Relaxed structures from a DFT study of these cases:
- Ti on Ga's site with added H near the interface of amorphous HfO2 on amorphous InGa3Zn2O8
- Ti on Ga's site near the interface of amorphous HfO2 on amorphous InGa3Zn2O8

They can include metastable forms and reference structures, such as a clean host or a free molecule. Learned potentials proposed many of the starting structures, and made any amorphous part.

A periodic cell (Ga29Hf40In10O160TiZn20, charge +1), relaxed in HSE06:
260
Lattice="11 0 0 0 11 0 0 0 25.96" pbc="T T T"
O 6.249 8.411 0.007
Ga 0.854 4.853 0.166
O 0.625 1.343 0.395
Ga 1.787 9.371 0.555
O 4.492 5.751 0.733
O 4.27 10.992 0.662
O 0.47 8.104 0.847
O 10.258 5.849 0.934
O 3.418 8.463 0.906
Zn 4.751 1.892 0.988
In 9.747 2.439 1.099
O 7.704 9.969 1.29
Zn 7.281 0.851 1.682
O 1.806 5.515 1.657
O 7.168 5.851 1.694
Zn 7.062 7.967 1.762
In 9.775 9.807 1.813
O 1.035 10.378 1.953
Ga 1.395 1.291 2.14
O 6.207 2.623 2.133
Zn 5.681 4.582 2.056
Ga 4.479 9.772 2.084
O 3.142 2.027 2.189
Ga 0.493 6.778 2.256
O 8.999 7.787 2.333
O 0.584 3.025 2.399
In 3.445 6.765 2.439
O 9.337 0.856 2.466
Ga 8.885 5.619 2.51
O 8.906 3.731 2.55
Zn 2.595 3.844 2.695
O 5.199 8.074 2.849
O 5.758 0.05 2.968
O 1.704 7.848 3.144
O 4.205 4.906 3.365
O 10.577 5.799 3.542
O 3.333 10.157 3.481
Zn 7.534 2.883 3.592
Zn 4.029 1.002 3.7
Ga 1.498 9.654 3.725
Ga 0.134 4.071 3.879
O 10.28 9.636 3.971
O 1.157 0.75 4.09
O 8.169 6.057 4.273
Ga 6.728 10.636 4.443
In 10.07 0.782 4.485
In 9.026 7.963 4.469
O 1.867 4.272 4.576
Ga 5.418 7.872 4.694
O 7.069 8.874 4.679
O 8.011 0.934 4.937
O 3.453 6.895 4.87
O 10.233 2.951 5.029
O 6.597 3.553 5.09
Ga 3.435 5.054 5.145
O 3.664 1.946 5.279
Ga 7.189 5.197 5.506
O 1.592 9.302 5.586
O 5.871 6.433 5.704
O 5.851 0.21 5.96
In 1.881 1.259 6.02
Zn 5.04 2.91 6.138
Ga 2.737 8.021 6.103
O 4.545 8.681 6.33
O 9.697 7.904 6.438
O 10.779 0.318 6.558
Ga 7.417 1.073 6.738
Zn 10.99 9.318 6.674
Ga 10.417 3.38 6.792
O 4.045 4.53 6.832
Ga 4.714 10.367 7.091
O 7.931 5.184 7.219
O 1.013 2.627 7.345
O 10.524 5.13 7.282
O 3.014 0.016 7.393
Zn 5.622 7.225 7.398
O 6.271 2.285 7.548
O 9.045 2.319 7.554
Ga 9.117 6.587 7.563
O 2.034 7.398 7.687
O 8.273 10.753 7.796
Ga 9.882 0.653 8.173
Zn 0.988 5.822 8.172
O 7.369 7.613 8.253
In 7.604 3.608 8.584
O 5.742 10.347 8.602
O 0.412 9.793 8.664
Ga 4.181 4.668 8.762
Ga 7.425 9.395 8.833
O 4.516 6.666 8.889
Ga 2.19 10.36 8.902
Zn 1.747 2.657 9.054
Zn 5.445 1.523 9.162
O 3.745 2.878 9.171
O 10.144 6.886 9.191
Ga 2.815 7.388 9.43
O 5.988 4.647 9.544
O 2.354 5.447 9.587
O 3.41 9.173 9.607
O 1.947 0.794 9.99
O 9.906 0.969 10.004
Ga 10.726 8.713 10.024
O 7.16 2.09 10.066
O 8.934 9.287 10.131
In 6.296 6.657 10.167
O 8.82 4.246 10.267
O 6.436 8.826 10.487
Ti 9.547 5.833 10.631
O 1.298 7.782 10.595
Ga 4.853 9.874 10.654
O 4.836 0.693 10.754
O 1.06 3.194 10.779
Ga 8.324 1.002 10.979
Zn 0.473 0.435 11.132
In 3.338 1.986 11.216
O 8.178 6.77 11.173
Ga 1.852 4.814 11.415
Zn 7.208 3.471 11.527
O 3.524 4.005 11.714
O 10.927 5.346 11.723
Ga 7.929 8.94 11.687
O 0.091 9.584 11.842
O 5.119 6.65 11.872
In 10.365 3.099 12.179
O 7.676 10.776 12.193
O 8.445 2.18 12.432
O 4.561 9.366 12.377
Ga 4.734 5.04 12.536
Ga 1.147 8.02 12.489
O 0.047 1.227 12.848
O 2.094 6.283 12.802
O 2.871 0.946 12.934
O 6.231 4.092 12.972
Zn 5.719 8.04 13.185
O 7.635 8.242 13.31
O 1.25 3.676 13.385
O 10.618 7.414 13.436
Zn 10.43 10.379 13.492
Zn 3.496 10.204 13.628
O 9.707 4.23 13.842
Hf 0.268 5.527 13.918
O 2.143 8.598 14.026
Hf 7.423 0.801 14.12
Hf 1.621 1.888 14.153
O 4.315 5.247 14.373
Zn 8.948 7.497 14.531
O 5.756 2.025 14.736
Hf 3.208 6.935 14.724
O 8.95 10.681 14.718
O 4.953 7.939 14.961
Hf 5.742 4.016 15.069
O 0.568 10.787 15.067
O 8.504 2.132 15.325
O 6.162 10.616 15.268
O 1.684 5.695 15.382
O 3.071 2.451 15.513
O 3.315 10.587 15.517
O 7.332 5.053 15.611
O 10.094 5.949 15.643
O 0.446 2.168 15.791
Hf 9.14 4.093 15.84
Hf 9.966 0.843 16.115
Hf 4.619 0.982 16.134
O 7.982 7.918 16.137
Hf 1.596 9.45 16.177
Hf 6.18 8.853 16.448
O 2.75 7.695 16.599
O 0.024 8.108 16.718
O 5.414 3.943 17.046
O 10.969 4.109 17.065
Hf 0.691 6.196 17.107
Hf 1.846 2.988 17.175
O 10.114 10.378 17.5
O 5.963 1.2 17.62
O 5.505 7.178 17.557
O 8.448 4.263 17.738
Hf 9.147 8.487 17.75
Hf 6.854 5.603 17.832
O 9.544 1.831 17.879
O 3.511 1.862 17.891
O 4.946 9.706 17.912
O 7.494 9.675 17.915
O 2.159 10.104 17.898
O 2.184 4.83 18.019
Hf 3.701 8.068 18.455
O 1.068 1.784 18.578
O 8.25 6.837 18.679
Hf 5.284 2.824 18.821
Hf 10.074 3.641 18.921
O 10.761 5.755 18.922
O 1.671 7.505 18.985
Hf 6.416 10.93 19.226
Hf 10.08 0.415 19.256
Hf 2.683 0.497 19.331
O 6.099 4.735 19.446
O 10.143 8.425 19.548
O 3.846 6.433 19.672
O 6.92 2.082 19.809
Hf 1.787 5.619 19.936
O 4.636 0.93 19.989
O 3.274 9.411 20.09
O 8.369 10.8 20.113
O 0.784 10.777 20.173
O 0.742 3.895 20.331
O 8.876 4.519 20.288
O 4.193 3.437 20.442
O 9.889 2.071 20.451
Hf 9.463 6.5 20.458
Hf 0.968 8.766 20.517
O 6.143 9.747 20.924
O 2.373 1.591 21.138
Hf 4.734 5.32 21.199
Hf 7.584 3.276 21.285
O 0.413 6.787 21.271
O 8.059 7.687 21.325
Hf 0.573 2.277 21.534
O 2.661 5.599 21.755
Hf 8.103 9.63 21.803
Hf 4.377 9.051 21.874
O 10.273 9.469 21.93
Hf 4.212 2.009 22.012
O 6.629 4.918 21.995
O 5.283 7.185 22.011
O 2.282 8.44 22.14
O 6.221 2.158 22.513
O 9.128 5.733 22.503
O 4.243 10.967 22.532
O 8.696 2.805 22.911
O 4.231 3.971 22.905
Hf 7.223 6.695 22.954
O 0.486 3.46 23.127
Hf 1.627 6.775 23.08
O 0.426 0.935 23.235
O 7.14 8.736 23.457
O 8.668 10.745 23.484
Hf 10.661 10.151 23.738
Hf 9.674 4.346 23.834
O 3.167 1.712 24.023
O 0.34 8.212 23.977
O 4.248 8.926 24.016
Hf 7.093 2.228 24.412
O 3.085 6.359 24.414
O 0.293 5.793 24.501
O 5.77 5.976 24.468
Hf 3.923 10.863 24.563
O 6.079 0.327 24.708
Hf 1.27 2.17 24.676
Hf 4.128 4.49 24.783
O 8.422 6.708 24.751
O 8.021 3.982 24.994
O 1.915 10.316 24.966
Hf 7.488 9.943 25.125
O 5.414 3.023 25.411
Hf 10.179 7.364 25.388
Hf 4.61 7.463 25.358
O 10.664 3.496 25.523
O 2.318 3.822 25.469
O 9.599 9.429 25.493
Zn 7.214 5.519 25.787
O 8.214 1.351 25.892

A periodic cell (Ga29Hf40In10O160TiZn20, charge +1), relaxed in HSE06:
260
Lattice="11 0 0 0 11 0 0 0 25.96" pbc="T T T"
O 6.279 8.418 0.013
Ga 0.865 4.882 0.161
O 0.641 1.365 0.397
Ga 1.805 9.39 0.565
O 4.298 0.001 0.665
O 4.511 5.777 0.722
O 0.502 8.109 0.841
O 10.276 5.879 0.937
O 3.44 8.48 0.909
Zn 4.76 1.907 0.979
In 9.766 2.442 1.111
O 7.726 9.975 1.309
Zn 7.301 0.861 1.715
O 1.827 5.522 1.656
O 7.194 5.875 1.705
Zn 7.082 7.986 1.788
In 9.783 9.816 1.867
Zn 5.698 4.602 2.031
O 1.029 10.384 1.966
O 6.217 2.636 2.125
Ga 4.5 9.781 2.095
Ga 1.408 1.295 2.151
O 3.154 2.031 2.187
Ga 0.519 6.789 2.259
O 0.596 3.021 2.427
In 3.472 6.77 2.443
O 9.024 7.798 2.379
O 9.345 0.872 2.507
O 8.929 3.753 2.541
Ga 8.914 5.643 2.526
Zn 2.607 3.852 2.688
O 5.224 8.082 2.86
O 5.792 0.053 2.993
O 1.734 7.857 3.146
O 4.237 4.892 3.343
O 10.613 5.804 3.548
O 3.344 10.181 3.476
Zn 7.529 2.968 3.565
Zn 4.075 1.02 3.695
Ga 1.517 9.658 3.744
Ga 0.166 4.079 3.907
O 10.298 9.636 4.027
O 1.173 0.746 4.106
O 8.216 6.037 4.31
In 10.091 0.801 4.539
In 9.059 7.942 4.534
Ga 6.754 10.617 4.473
O 1.907 4.29 4.576
Ga 5.457 7.834 4.706
O 7.096 8.852 4.696
O 3.522 6.872 4.852
O 8.056 0.859 5.034
O 10.266 2.977 5.078
O 6.66 3.555 5.114
Ga 3.509 5.016 5.136
O 3.727 1.975 5.269
Ga 7.274 5.181 5.585
O 1.607 9.254 5.594
O 5.934 6.408 5.729
O 5.849 0.185 5.982
In 1.945 1.269 6.003
Ga 2.778 7.986 6.086
Zn 5.135 2.865 6.177
O 4.582 8.65 6.345
O 9.723 7.875 6.516
O 10.844 0.346 6.617
Zn 10.992 9.326 6.671
Ga 7.406 0.975 6.804
Ga 10.501 3.391 6.844
O 4.105 4.487 6.822
Ga 4.734 10.326 7.132
O 1.168 2.715 7.299
O 8.002 5.174 7.307
O 10.58 5.143 7.374
Zn 5.689 7.226 7.411
O 3.02 10.968 7.358
O 6.393 2.286 7.588
O 9.208 2.362 7.705
Ga 9.178 6.582 7.706
O 2.107 7.312 7.66
O 8.335 10.737 7.868
Zn 1.184 5.655 8.082
Ga 9.93 0.654 8.247
O 7.404 7.616 8.311
O 5.807 10.388 8.613
In 7.752 3.59 8.705
Ga 4.289 4.582 8.743
O 0.391 9.728 8.666
Ga 2.197 10.212 8.833
O 4.582 6.593 8.868
Ga 7.451 9.387 8.927
Zn 1.922 2.446 8.976
Zn 5.535 1.497 9.23
O 3.883 2.778 9.152
O 10.083 6.882 9.419
Ga 2.894 7.319 9.401
O 2.471 5.334 9.537
O 3.524 9.104 9.471
O 6.066 4.592 9.559
O 2.045 0.607 9.957
O 9.948 0.946 10.101
O 7.26 2.031 10.107
Ga 10.717 8.69 10.066
In 6.306 6.609 10.173
O 8.918 9.297 10.234
O 1.407 7.795 10.52
O 6.404 8.8 10.541
O 8.881 4.303 10.584
Ga 4.825 9.829 10.68
O 1.321 2.881 10.76
O 4.917 0.641 10.852
Ga 8.326 0.855 11.05
Ti 9.649 6.005 11.006
Zn 0.585 0.375 11.146
In 3.352 1.883 11.248
Ga 1.955 4.599 11.268
O 8.072 6.8 11.272
Zn 7.295 3.449 11.581
O 0.165 4.972 11.553
O 3.604 3.916 11.72
Ga 7.899 8.776 11.787
O 5.083 6.61 11.853
O 0.127 9.527 11.882
In 10.322 3.011 11.997
O 4.359 9.236 12.345
O 7.668 10.63 12.267
Ga 1.169 7.921 12.388
O 8.362 2.033 12.52
Ga 4.733 5.015 12.553
O 10.44 7.011 12.621
O 10.969 1.191 12.798
O 2.152 6.267 12.816
O 2.767 0.849 12.933
O 6.237 4.066 12.962
Zn 5.61 8.006 13.179
O 1.294 3.585 13.397
O 7.534 8.128 13.463
Zn 10.347 10.387 13.472
Zn 3.391 10.129 13.633
O 9.719 4.167 13.699
Hf 0.337 5.397 13.746
Hf 7.364 0.804 14.105
O 1.912 8.508 14.076
Hf 1.513 1.792 14.159
O 4.343 5.221 14.402
Hf 3.139 6.883 14.715
Zn 8.403 6.886 14.66
O 8.896 10.695 14.74
O 5.66 2.011 14.752
Hf 5.831 4.011 15.023
O 4.855 7.939 14.972
O 0.521 10.875 15.084
O 8.383 2.154 15.339
O 1.651 5.617 15.343
O 6.075 10.602 15.252
O 7.461 5.109 15.355
O 10.109 5.965 15.413
O 3.245 10.504 15.508
O 2.927 2.31 15.551
O 0.208 2.318 15.696
Hf 9.247 4.031 15.753
Hf 4.562 0.921 16.149
Hf 9.877 0.873 16.117
Hf 1.508 9.463 16.177
O 7.804 7.711 16.33
Hf 6.101 8.872 16.451
O 2.605 7.658 16.599
O 10.913 8.114 16.705
O 5.535 4.056 17.005
Hf 0.68 6.24 17.045
Hf 1.788 3.026 17.145
O 10.956 4.196 17.055
O 10.095 10.415 17.505
O 5.936 1.264 17.601
O 8.454 4.397 17.601
O 5.391 7.254 17.595
Hf 6.855 5.739 17.808
Hf 9.096 8.518 17.773
O 4.874 9.812 17.843
O 9.477 1.895 17.876
O 3.495 1.961 17.919
O 7.455 9.743 17.861
O 2.136 10.104 17.895
O 2.168 4.867 18.002
Hf 3.619 8.14 18.443
O 1.018 1.775 18.489
Hf 5.292 2.919 18.771
O 8.208 6.909 18.777
Hf 10.014 3.715 18.891
O 10.731 5.824 18.887
O 1.621 7.571 18.991
Hf 6.404 0.008 19.215
Hf 10.07 0.476 19.246
Hf 2.678 0.54 19.318
O 6.051 4.872 19.395
O 10.108 8.488 19.551
O 3.783 6.514 19.684
O 6.907 2.162 19.788
Hf 1.754 5.675 19.91
O 4.633 0.963 19.983
O 3.263 9.478 20.083
O 8.354 10.852 20.102
O 8.808 4.567 20.225
O 0.771 10.84 20.171
O 0.7 3.934 20.28
O 9.864 2.133 20.445
O 4.232 3.478 20.426
Hf 9.451 6.535 20.462
Hf 0.933 8.822 20.528
O 6.142 9.788 20.91
O 2.362 1.669 21.098
Hf 4.721 5.372 21.164
Hf 7.592 3.304 21.306
O 0.398 6.833 21.269
O 8.077 7.733 21.355
Hf 0.554 2.337 21.527
O 2.631 5.604 21.735
Hf 8.092 9.675 21.807
Hf 4.372 9.088 21.861
O 10.273 9.52 21.929
Hf 4.216 2.046 21.989
O 6.617 4.948 21.969
O 5.287 7.222 22.005
O 2.286 8.466 22.124
O 4.231 0.002 22.521
O 6.226 2.181 22.511
O 9.113 5.713 22.46
O 8.696 2.837 22.933
O 4.231 4.002 22.887
Hf 7.221 6.715 22.945
O 0.47 3.501 23.126
Hf 1.636 6.798 23.066
O 0.432 0.967 23.227
O 7.162 8.758 23.474
O 8.669 10.783 23.491
Hf 10.661 10.186 23.743
Hf 9.656 4.399 23.867
O 3.164 1.741 24.016
O 0.343 8.243 23.963
O 4.265 8.96 24.009
Hf 7.102 2.238 24.42
O 3.104 6.391 24.396
O 0.306 5.822 24.496
O 5.787 6.002 24.462
Hf 3.93 10.895 24.56
O 6.084 0.346 24.703
Hf 1.27 2.202 24.671
O 8.473 6.656 24.716
Hf 4.138 4.515 24.766
O 8.014 3.986 25.024
O 1.93 10.337 24.976
Hf 7.499 9.969 25.143
O 5.412 3.039 25.402
Hf 10.198 7.395 25.386
Hf 4.626 7.493 25.352
O 10.67 3.521 25.534
O 2.326 3.854 25.453
O 9.603 9.44 25.493
Zn 7.222 5.548 25.795
O 8.219 1.35 25.907

A periodic cell (Ga29Hf40In10O160TiZn20, net moment 1 μB), relaxed in HSE06:
260
Lattice="11 0 0 0 11 0 0 0 25.96" pbc="T T T"
O 6.255 8.405 0.009
Ga 0.852 4.854 0.164
O 0.631 1.35 0.398
Ga 1.79 9.371 0.561
O 4.495 5.755 0.731
O 4.281 10.995 0.663
O 0.47 8.107 0.844
O 10.263 5.852 0.931
O 3.423 8.467 0.906
Zn 4.758 1.897 0.992
In 9.748 2.444 1.105
O 7.707 9.971 1.289
O 1.812 5.52 1.65
Zn 7.287 0.857 1.688
O 7.172 5.857 1.7
Zn 7.065 7.974 1.773
In 9.775 9.81 1.825
O 1.035 10.382 1.952
Ga 1.399 1.298 2.145
O 6.213 2.627 2.137
Zn 5.692 4.585 2.073
Ga 4.486 9.781 2.091
O 3.146 2.035 2.188
Ga 0.497 6.779 2.252
O 9 7.787 2.346
O 0.583 3.033 2.402
In 3.452 6.771 2.446
O 9.339 0.862 2.472
O 8.901 3.736 2.549
Ga 8.882 5.624 2.531
Zn 2.602 3.853 2.694
O 5.206 8.084 2.852
O 5.767 0.057 2.974
O 1.71 7.854 3.135
O 4.212 4.918 3.362
O 10.583 5.803 3.538
O 3.332 10.173 3.475
Zn 7.542 2.888 3.611
Zn 4.041 1.015 3.707
Ga 1.498 9.659 3.726
Ga 0.144 4.078 3.889
O 10.284 9.645 3.97
O 1.161 0.763 4.082
O 8.179 6.053 4.296
In 10.078 0.796 4.502
In 9.034 7.963 4.488
Ga 6.74 10.658 4.458
O 1.879 4.29 4.562
Ga 5.435 7.881 4.7
O 7.081 8.893 4.673
O 8.02 0.965 4.944
O 3.463 6.906 4.875
O 10.236 2.976 5.045
O 6.6 3.576 5.089
Ga 3.449 5.062 5.15
O 3.678 1.968 5.279
Ga 7.215 5.199 5.561
O 1.593 9.303 5.578
O 5.889 6.442 5.706
O 5.858 0.251 5.958
In 1.893 1.265 6.016
Ga 2.754 8.039 6.111
Zn 5.067 2.909 6.166
O 4.564 8.705 6.319
O 9.722 7.902 6.435
O 10.795 0.339 6.556
Zn 10.995 9.33 6.682
Ga 7.434 1.105 6.76
Ga 10.438 3.414 6.813
O 4.062 4.532 6.821
Ga 4.73 10.39 7.091
O 1.045 2.653 7.318
O 7.939 5.192 7.28
O 10.527 5.156 7.321
O 3.017 0.011 7.371
Zn 5.65 7.252 7.397
O 6.322 2.33 7.573
O 9.092 2.347 7.6
Ga 9.109 6.634 7.624
O 2.052 7.449 7.7
O 8.305 10.776 7.779
Ga 9.909 0.66 8.201
Zn 0.937 5.927 8.241
O 7.395 7.676 8.198
O 5.776 10.418 8.582
In 7.682 3.61 8.704
Ga 4.198 4.662 8.748
O 0.4 9.838 8.658
Ga 7.432 9.433 8.835
O 4.532 6.666 8.865
Ga 2.2 10.343 8.886
Zn 1.778 2.646 9.02
O 3.767 2.87 9.144
Zn 5.465 1.532 9.178
O 10.224 7.009 9.176
Ga 2.848 7.4 9.441
O 5.992 4.637 9.538
O 2.373 5.461 9.576
O 3.461 9.186 9.564
O 1.956 0.769 9.969
O 9.901 0.995 10.041
Ga 10.723 8.735 10.016
O 7.162 2.042 10.106
O 8.918 9.356 10.129
In 6.276 6.644 10.159
O 8.835 4.088 10.544
O 6.399 8.832 10.455
Ti 9.548 5.859 10.621
O 1.359 7.848 10.599
Ga 4.848 9.886 10.681
O 4.82 0.7 10.771
O 1.148 3.116 10.776
Ga 8.301 0.92 11.014
Zn 0.49 0.452 11.135
O 8.122 6.854 11.085
In 3.309 1.992 11.204
Ga 1.866 4.795 11.379
Zn 7.24 3.422 11.62
O 3.542 4.013 11.693
O 0.036 5.3 11.668
Ga 7.912 8.839 11.658
O 0.084 9.599 11.838
O 5.103 6.653 11.871
In 10.301 3.112 12.06
O 7.645 10.683 12.208
O 4.524 9.351 12.388
O 8.377 2.051 12.53
Ga 4.73 5.046 12.539
Ga 1.152 8.028 12.484
O 0.02 1.272 12.837
O 2.128 6.317 12.822
O 2.846 0.942 12.928
O 6.207 4.082 13.005
Zn 5.704 8.04 13.189
O 7.618 8.197 13.321
O 1.288 3.69 13.376
O 10.611 7.392 13.388
Zn 10.395 10.402 13.467
Zn 3.464 10.209 13.631
O 9.712 4.202 13.794
Hf 0.277 5.506 13.855
Hf 7.425 0.793 14.097
Hf 1.605 1.918 14.124
O 2.113 8.614 14.05
O 4.294 5.239 14.378
Zn 8.945 7.468 14.515
O 5.752 2.006 14.742
Hf 3.184 6.926 14.706
O 8.93 10.669 14.726
O 4.933 7.928 14.966
Hf 5.704 3.995 15.072
O 0.522 10.752 15.061
O 8.506 2.126 15.337
O 6.126 10.594 15.277
O 1.666 5.684 15.361
O 3.079 2.453 15.507
O 3.286 10.585 15.524
O 7.303 5.036 15.602
O 10.08 5.938 15.598
O 0.465 2.13 15.795
Hf 9.119 4.094 15.795
Hf 9.957 0.831 16.109
Hf 4.615 0.956 16.128
O 7.974 7.901 16.136
Hf 1.577 9.442 16.163
Hf 6.172 8.839 16.431
O 2.722 7.678 16.599
O 0 8.09 16.716
O 10.953 4.095 17.036
O 5.404 3.941 17.062
Hf 0.669 6.177 17.07
Hf 1.846 2.971 17.162
O 10.099 10.368 17.505
O 5.956 1.191 17.624
O 5.494 7.166 17.558
O 8.447 4.26 17.715
Hf 9.135 8.477 17.743
Hf 6.842 5.59 17.823
O 3.502 1.85 17.892
O 9.538 1.817 17.885
O 4.936 9.696 17.908
O 7.481 9.664 17.913
O 2.147 10.088 17.898
O 2.166 4.819 18.006
Hf 3.688 8.062 18.439
O 1.061 1.78 18.582
O 8.24 6.827 18.677
Hf 5.276 2.813 18.819
Hf 10.064 3.632 18.897
O 10.754 5.747 18.906
O 1.665 7.504 18.994
Hf 6.405 10.916 19.218
Hf 10.071 0.406 19.256
Hf 2.672 0.486 19.323
O 6.098 4.725 19.449
O 10.133 8.416 19.548
O 3.837 6.42 19.66
O 6.913 2.074 19.811
Hf 1.777 5.614 19.917
O 4.626 0.921 19.991
O 3.27 9.403 20.09
O 8.358 10.791 20.112
O 0.776 10.769 20.175
O 0.73 3.892 20.326
O 8.868 4.509 20.272
O 4.184 3.43 20.44
Hf 9.457 6.491 20.443
O 9.879 2.065 20.451
Hf 0.961 8.757 20.509
O 6.135 9.738 20.926
O 2.365 1.585 21.139
Hf 4.726 5.315 21.188
Hf 7.581 3.272 21.277
O 0.404 6.781 21.268
O 8.055 7.679 21.322
Hf 0.565 2.278 21.524
O 2.652 5.593 21.744
Hf 8.095 9.622 21.801
Hf 4.369 9.046 21.869
O 10.261 9.465 21.929
Hf 4.205 2.002 22.006
O 6.621 4.912 21.993
O 5.276 7.179 22.007
O 2.276 8.435 22.139
O 6.214 2.154 22.512
O 9.119 5.719 22.49
O 4.237 10.962 22.532
O 8.688 2.804 22.913
O 4.224 3.967 22.902
Hf 7.219 6.685 22.948
O 0.477 3.457 23.125
Hf 1.624 6.767 23.07
O 0.42 0.931 23.236
O 7.143 8.726 23.46
O 8.66 10.744 23.483
Hf 10.652 10.148 23.733
Hf 9.666 4.347 23.835
O 3.163 1.708 24.023
O 0.338 8.21 23.973
O 4.25 8.924 24.016
Hf 7.093 2.225 24.408
O 3.087 6.359 24.407
O 0.292 5.791 24.495
O 5.772 5.974 24.467
Hf 3.923 10.861 24.564
O 6.08 0.323 24.705
Hf 1.266 2.169 24.672
O 8.43 6.69 24.742
Hf 4.129 4.49 24.779
O 8.014 3.98 24.994
O 1.92 10.314 24.971
Hf 7.486 9.939 25.126
O 5.411 3.02 25.407
Hf 10.181 7.362 25.385
Hf 4.611 7.461 25.359
O 10.66 3.497 25.523
O 2.316 3.824 25.462
O 9.594 9.424 25.489
Zn 7.215 5.521 25.793
O 8.214 1.353 25.893
